Relaxed structures from a DFT study of Zn substituting for Si at the (112)[1-10] symmetric tilt grain boundary in C11b MoSi2

They can include metastable forms and reference structures, such as a clean host or a free molecule. Learned potentials proposed many of the starting structures, and made any amorphous part.

A slab (Mo56Si111Zn), relaxed in r2SCAN with the first 20 atoms held:
168
Lattice="9.056 0 0 4.528 9.0347 0 0 0 40.27" pbc="T T F"
Si 5.659 2.78 17.809
Si 10.187 2.78 17.809
Si 5.659 7.297 17.809
Si 10.187 7.297 17.809
Si 3.395 4.061 18.023
Si 7.923 4.061 18.023
Si 7.923 8.578 18.023
Si 12.451 8.578 18.023
Mo 1.131 0.563 19.155
Mo 5.659 0.563 19.155
Mo 5.659 5.081 19.155
Mo 10.187 5.081 19.155
Si 3.395 4.065 20.284
Si 7.923 4.065 20.284
Si 7.923 8.582 20.284
Si 12.451 8.582 20.284
Si 5.659 2.782 20.499
Si 10.187 2.782 20.499
Si 5.659 7.3 20.499
Si 10.187 7.3 20.499
Zn 1.125 0.505 5.893
Si 3.411 6.725 6.441
Si 7.906 6.724 6.441
Si 3.399 2.137 6.498
Si 7.918 2.138 6.498
Mo 5.659 2.802 7.28
Mo 10.187 2.827 7.311
Mo 5.659 7.345 7.287
Mo 10.187 7.338 7.282
Si 3.386 3.996 7.927
Si 7.931 3.997 7.926
Si 7.937 8.517 7.941
Si 12.437 8.517 7.942
Si 5.659 0.596 8.438
Si 5.659 5.109 8.413
Si 10.187 5.135 8.431
Si 1.131 0.597 8.505
Mo 3.39 1.731 9.179
Mo 7.927 1.731 9.179
Mo 3.392 6.251 9.186
Mo 7.926 6.251 9.186
Si 5.659 2.849 9.795
Si 10.187 2.855 9.818
Si 5.659 7.357 9.799
Si 10.187 7.366 9.802
Si 3.4 3.999 10.471
Si 7.918 3.999 10.471
Si 7.923 8.507 10.477
Si 12.45 8.507 10.477
Mo 1.131 0.602 11.139
Mo 5.659 0.605 11.128
Mo 5.659 5.111 11.133
Mo 10.187 5.118 11.13
Si 3.395 1.726 11.764
Si 7.923 1.726 11.764
Si 3.398 6.24 11.755
Si 7.92 6.24 11.755
Si 5.659 2.871 12.446
Si 5.659 7.384 12.448
Si 10.187 7.385 12.449
Si 10.187 2.869 12.451
Mo 3.393 3.996 13.074
Mo 7.925 3.996 13.073
Mo 7.923 8.514 13.072
Mo 12.451 8.514 13.072
Si 1.131 0.597 13.735
Si 5.659 0.598 13.73
Si 5.659 5.114 13.727
Si 10.187 5.115 13.729
Si 3.395 1.744 14.411
Si 7.922 1.744 14.411
Si 3.395 6.26 14.411
Si 7.923 6.26 14.411
Mo 5.659 2.866 15.063
Mo 10.187 2.866 15.066
Mo 5.659 7.383 15.063
Mo 10.187 7.383 15.062
Si 3.395 4.001 15.598
Si 7.923 4.001 15.598
Si 7.923 8.518 15.598
Si 12.45 8.518 15.598
Si 1.131 0.604 16.404
Si 5.659 0.604 16.402
Si 5.659 5.122 16.402
Si 10.187 5.122 16.403
Mo 3.395 1.739 16.954
Mo 7.922 1.739 16.954
Mo 3.395 6.256 16.954
Mo 7.923 6.256 16.954
Mo 3.395 1.741 21.354
Mo 7.923 1.741 21.354
Mo 3.395 6.259 21.354
Mo 7.923 6.259 21.354
Si 1.131 0.607 21.904
Si 5.659 0.607 21.904
Si 5.659 5.124 21.904
Si 10.187 5.124 21.904
Si 3.395 4.004 22.709
Si 7.923 4.004 22.709
Si 7.923 8.521 22.71
Si 12.451 8.521 22.71
Mo 5.659 2.868 23.244
Mo 10.187 2.868 23.243
Mo 5.659 7.386 23.243
Mo 10.187 7.385 23.243
Si 3.395 1.747 23.897
Si 7.923 1.747 23.897
Si 3.395 6.265 23.897
Si 7.923 6.265 23.897
Si 1.131 0.6 24.575
Si 5.659 0.599 24.573
Si 5.659 5.118 24.573
Si 10.187 5.118 24.574
Mo 3.395 4 25.236
Mo 7.923 4 25.236
Mo 7.923 8.517 25.237
Mo 12.451 8.517 25.237
Si 5.659 2.878 25.861
Si 10.187 2.877 25.859
Si 5.659 7.394 25.864
Si 10.187 7.394 25.86
Si 3.395 1.73 26.545
Si 7.923 1.73 26.545
Si 3.396 6.247 26.547
Si 7.922 6.247 26.547
Mo 1.131 0.609 27.172
Mo 5.659 0.607 27.174
Mo 5.659 5.127 27.172
Mo 10.187 5.128 27.173
Si 3.395 4.003 27.84
Si 7.923 4.003 27.84
Si 7.921 8.519 27.839
Si 12.453 8.519 27.839
Si 5.659 2.855 28.502
Si 10.187 2.852 28.492
Si 5.659 7.375 28.517
Si 10.187 7.369 28.502
Mo 3.399 1.732 29.132
Mo 7.919 1.732 29.132
Mo 3.393 6.248 29.139
Mo 7.925 6.248 29.139
Si 1.131 0.617 29.818
Si 5.659 0.604 29.789
Si 5.659 5.122 29.788
Si 10.187 5.126 29.8
Si 3.395 3.982 30.468
Si 7.923 3.981 30.468
Si 7.921 8.498 30.465
Si 12.453 8.498 30.465
Mo 5.659 2.865 31.077
Mo 10.187 2.864 31.052
Mo 5.659 7.389 31.05
Mo 10.187 7.374 31.076
Si 3.364 1.723 31.836
Si 7.954 1.723 31.835
Si 3.407 6.257 31.847
Si 7.912 6.257 31.846
Si 5.659 0.593 32.315
Si 5.659 5.135 32.336
Si 1.131 0.548 32.412
Si 10.187 5.108 32.367
Mo 3.387 3.929 32.973
Mo 7.931 3.929 32.973
Mo 7.942 8.492 32.959
Mo 12.432 8.493 32.959
Si 10.187 3.083 33.667
Si 10.187 7.754 33.743
Si 5.659 3.28 33.766

A slab (Mo56Si111Zn), relaxed in r2SCAN with the first 20 atoms held:
168
Lattice="9.056 0 0 4.528 9.0347 0 0 0 40.27" pbc="T T F"
Si 5.659 2.78 17.809
Si 10.187 2.78 17.809
Si 5.659 7.297 17.809
Si 10.187 7.297 17.809
Si 3.395 4.061 18.023
Si 7.923 4.061 18.023
Si 7.923 8.578 18.023
Si 12.451 8.578 18.023
Mo 1.131 0.563 19.155
Mo 5.659 0.563 19.155
Mo 5.659 5.081 19.155
Mo 10.187 5.081 19.155
Si 3.395 4.065 20.284
Si 7.923 4.065 20.284
Si 7.923 8.582 20.284
Si 12.451 8.582 20.284
Si 5.659 2.782 20.499
Si 10.187 2.782 20.499
Si 5.659 7.3 20.499
Si 10.187 7.3 20.499
Si 3.394 2.139 6.497
Si 7.922 2.139 6.497
Si 3.394 6.656 6.497
Si 7.922 6.656 6.497
Mo 5.658 2.81 7.291
Mo 10.186 2.81 7.291
Mo 5.658 7.327 7.291
Mo 10.186 7.327 7.291
Si 3.394 3.994 7.93
Si 7.922 3.994 7.93
Si 7.922 8.511 7.93
Si 12.45 8.511 7.93
Si 1.13 0.598 8.424
Si 5.658 0.598 8.424
Si 5.658 5.115 8.424
Si 10.186 5.115 8.424
Mo 3.394 1.732 9.19
Mo 7.922 1.732 9.19
Mo 3.394 6.25 9.19
Mo 7.922 6.25 9.19
Si 5.658 2.846 9.804
Si 10.186 2.846 9.804
Si 5.658 7.364 9.804
Si 10.186 7.364 9.804
Si 3.394 3.994 10.47
Si 7.922 3.994 10.47
Si 7.922 8.511 10.47
Si 12.45 8.511 10.47
Mo 1.13 0.602 11.13
Mo 5.658 0.602 11.13
Mo 5.658 5.119 11.13
Mo 10.186 5.119 11.13
Si 3.394 1.725 11.762
Si 7.922 1.725 11.762
Si 3.394 6.243 11.762
Si 7.922 6.243 11.762
Si 5.658 2.868 12.448
Si 10.186 2.868 12.448
Si 5.658 7.386 12.448
Si 10.186 7.386 12.448
Mo 3.394 3.997 13.073
Mo 7.922 3.997 13.073
Mo 7.922 8.515 13.073
Mo 12.45 8.515 13.073
Si 1.13 0.598 13.729
Si 5.658 0.598 13.729
Si 5.658 5.115 13.729
Si 10.186 5.115 13.729
Si 3.394 1.743 14.412
Si 7.922 1.743 14.412
Si 3.394 6.261 14.412
Si 7.922 6.261 14.412
Mo 5.658 2.867 15.063
Mo 10.186 2.867 15.063
Mo 5.659 7.384 15.063
Mo 10.186 7.384 15.063
Si 3.394 4.001 15.598
Si 7.922 4.001 15.598
Si 7.923 8.519 15.598
Si 12.451 8.519 15.598
Si 1.131 0.605 16.402
Si 5.659 0.605 16.402
Si 5.659 5.122 16.402
Si 10.187 5.122 16.402
Mo 3.395 1.739 16.955
Mo 7.923 1.739 16.955
Mo 3.395 6.256 16.954
Mo 7.923 6.256 16.954
Mo 3.395 1.741 21.354
Mo 7.923 1.741 21.354
Mo 3.395 6.259 21.353
Mo 7.923 6.259 21.353
Si 1.131 0.606 21.905
Si 5.659 0.606 21.904
Si 5.659 5.124 21.904
Si 10.187 5.123 21.903
Si 3.396 4.003 22.709
Si 7.924 4.003 22.709
Si 7.923 8.521 22.71
Si 12.452 8.521 22.71
Mo 5.66 2.868 23.243
Mo 10.187 2.867 23.243
Mo 5.66 7.385 23.245
Mo 10.187 7.385 23.244
Si 3.396 1.747 23.897
Si 7.924 1.747 23.897
Si 3.396 6.264 23.897
Si 7.923 6.264 23.897
Si 1.132 0.601 24.581
Si 5.66 0.599 24.575
Si 5.66 5.117 24.573
Si 10.188 5.116 24.57
Mo 3.396 4 25.235
Mo 7.924 3.999 25.236
Mo 7.923 8.518 25.237
Mo 12.453 8.518 25.237
Si 5.66 2.877 25.862
Si 10.188 2.876 25.862
Si 5.66 7.395 25.864
Si 10.188 7.394 25.86
Si 3.397 1.726 26.544
Si 7.924 1.726 26.544
Si 3.397 6.249 26.546
Si 7.923 6.249 26.546
Mo 1.132 0.609 27.184
Mo 5.66 0.608 27.173
Mo 5.66 5.125 27.174
Mo 10.188 5.125 27.164
Si 3.397 4 27.836
Si 7.924 4 27.836
Si 7.921 8.518 27.848
Si 12.456 8.518 27.848
Si 10.189 2.847 28.496
Si 5.661 2.851 28.504
Si 5.661 7.378 28.508
Si 10.189 7.37 28.499
Mo 3.405 1.728 29.14
Mo 7.917 1.728 29.14
Mo 3.397 6.249 29.131
Mo 7.925 6.249 29.131
Si 5.661 0.597 29.798
Si 5.661 5.13 29.801
Si 10.189 5.12 29.772
Si 1.133 0.626 29.875
Si 3.4 3.977 30.457
Si 7.923 3.977 30.457
Si 7.906 8.485 30.495
Si 12.472 8.485 30.495
Mo 10.189 2.923 31.037
Mo 5.661 2.849 31.075
Mo 5.661 7.333 31.073
Mo 10.189 7.369 31.067
Si 3.364 1.687 31.811
Si 7.958 1.686 31.81
Si 3.404 6.226 31.841
Si 7.919 6.227 31.842
Si 5.661 5.111 32.35
Si 10.188 5.128 32.311
Si 5.661 0.585 32.354
Zn 1.133 0.826 32.65
Mo 3.397 3.924 32.963
Mo 7.925 3.922 32.963
Mo 7.959 8.411 33.003
Mo 12.42 8.41 33.002
Si 5.661 3.227 33.741
Si 5.661 7.746 33.694
Si 10.189 7.68 33.714
Si 10.19 3.324 33.794

A slab (Mo56Si111Zn), relaxed in r2SCAN with the first 20 atoms held:
168
Lattice="9.056 0 0 4.528 9.0347 0 0 0 40.27" pbc="T T F"
Si 5.659 2.78 17.809
Si 10.187 2.78 17.809
Si 5.659 7.297 17.809
Si 10.187 7.297 17.809
Si 3.395 4.061 18.023
Si 7.923 4.061 18.023
Si 7.923 8.578 18.023
Si 12.451 8.578 18.023
Mo 1.131 0.563 19.155
Mo 5.659 0.563 19.155
Mo 5.659 5.081 19.155
Mo 10.187 5.081 19.155
Si 3.395 4.065 20.284
Si 7.923 4.065 20.284
Si 7.923 8.582 20.284
Si 12.451 8.582 20.284
Si 5.659 2.782 20.499
Si 10.187 2.782 20.499
Si 5.659 7.3 20.499
Si 10.187 7.3 20.499
Si 3.394 2.139 6.498
Si 7.922 2.139 6.498
Si 3.394 6.656 6.498
Si 7.922 6.656 6.498
Mo 5.658 2.809 7.292
Mo 10.186 2.809 7.292
Mo 5.658 7.327 7.292
Mo 10.186 7.327 7.292
Si 3.394 3.994 7.931
Si 7.922 3.994 7.931
Si 7.922 8.511 7.931
Si 12.45 8.511 7.931
Si 1.13 0.598 8.425
Si 5.658 0.598 8.425
Si 5.658 5.115 8.425
Si 10.186 5.115 8.425
Mo 3.394 1.732 9.191
Mo 7.922 1.732 9.191
Mo 3.394 6.249 9.191
Mo 7.922 6.249 9.191
Si 5.658 2.846 9.805
Si 10.186 2.846 9.805
Si 5.658 7.364 9.805
Si 10.186 7.364 9.805
Si 3.394 3.994 10.47
Si 7.922 3.994 10.47
Si 7.922 8.511 10.47
Si 12.45 8.511 10.47
Mo 1.13 0.601 11.131
Mo 5.658 0.601 11.131
Mo 5.658 5.119 11.131
Mo 10.186 5.119 11.131
Si 3.394 1.725 11.763
Si 7.922 1.725 11.763
Si 3.394 6.242 11.763
Si 7.922 6.242 11.763
Si 5.658 2.868 12.448
Si 10.186 2.868 12.448
Si 5.658 7.385 12.448
Si 10.186 7.385 12.448
Mo 3.394 3.997 13.073
Mo 7.922 3.997 13.073
Mo 7.922 8.514 13.073
Mo 12.45 8.514 13.073
Si 1.13 0.598 13.729
Si 5.658 0.598 13.729
Si 5.658 5.115 13.729
Si 10.186 5.115 13.729
Si 3.394 1.743 14.412
Si 7.923 1.743 14.412
Si 3.395 6.26 14.412
Si 7.923 6.26 14.412
Mo 5.659 2.867 15.064
Mo 10.186 2.867 15.064
Mo 5.659 7.384 15.064
Mo 10.187 7.384 15.064
Si 3.394 4.001 15.598
Si 7.923 4.001 15.598
Si 7.923 8.519 15.598
Si 12.451 8.519 15.598
Si 1.131 0.605 16.402
Si 5.659 0.605 16.402
Si 5.659 5.122 16.402
Si 10.187 5.122 16.402
Mo 3.395 1.738 16.955
Mo 7.923 1.738 16.955
Mo 3.395 6.256 16.955
Mo 7.923 6.256 16.955
Mo 3.395 1.741 21.354
Mo 7.923 1.741 21.354
Mo 3.395 6.258 21.354
Mo 7.923 6.258 21.354
Si 1.131 0.606 21.904
Si 5.659 0.606 21.904
Si 5.659 5.124 21.903
Si 10.187 5.124 21.904
Si 3.395 4.003 22.71
Si 7.923 4.003 22.71
Si 7.923 8.52 22.71
Si 12.451 8.52 22.71
Mo 5.659 2.867 23.244
Mo 10.187 2.867 23.244
Mo 5.659 7.385 23.243
Mo 10.187 7.385 23.244
Si 3.395 1.746 23.897
Si 7.923 1.746 23.897
Si 3.395 6.264 23.898
Si 7.923 6.264 23.898
Si 1.131 0.599 24.575
Si 5.659 0.598 24.574
Si 5.659 5.116 24.572
Si 10.187 5.117 24.574
Mo 3.395 3.999 25.237
Mo 7.922 3.999 25.237
Mo 7.923 8.516 25.238
Mo 12.451 8.516 25.238
Si 5.659 2.875 25.861
Si 10.187 2.876 25.861
Si 5.659 7.393 25.861
Si 10.187 7.393 25.862
Si 3.394 1.728 26.547
Si 7.923 1.728 26.547
Si 3.395 6.247 26.549
Si 7.922 6.247 26.549
Mo 1.131 0.609 27.172
Mo 5.659 0.607 27.174
Mo 5.659 5.124 27.171
Mo 10.187 5.124 27.172
Si 3.395 4.001 27.84
Si 7.923 4.001 27.84
Si 7.923 8.519 27.843
Si 12.451 8.519 27.844
Si 5.659 2.849 28.503
Si 10.187 2.852 28.499
Si 5.659 7.375 28.505
Si 10.187 7.37 28.507
Mo 3.4 1.733 29.139
Mo 7.917 1.733 29.139
Mo 3.389 6.246 29.137
Mo 7.928 6.246 29.137
Si 1.131 0.611 29.804
Si 5.659 0.6 29.791
Si 5.659 5.117 29.769
Si 10.187 5.126 29.793
Si 3.398 3.981 30.47
Si 7.92 3.981 30.47
Si 7.915 8.493 30.481
Si 12.458 8.494 30.481
Mo 5.659 7.376 31.015
Mo 5.659 2.854 31.083
Mo 10.187 2.863 31.062
Mo 10.187 7.379 31.081
Si 3.355 1.726 31.85
Si 7.963 1.726 31.85
Si 3.398 6.271 31.873
Si 7.92 6.271 31.873
Si 5.659 0.589 32.332
Si 5.658 5.104 32.285
Si 10.187 5.12 32.333
Si 1.131 0.537 32.365
Mo 3.389 3.947 32.975
Mo 7.928 3.948 32.975
Mo 7.93 8.483 32.998
Mo 12.444 8.484 32.998
Si 10.186 3.21 33.725
Si 5.659 3.299 33.782
Zn 5.66 7.262 33.835
Si 10.187 7.777 33.792
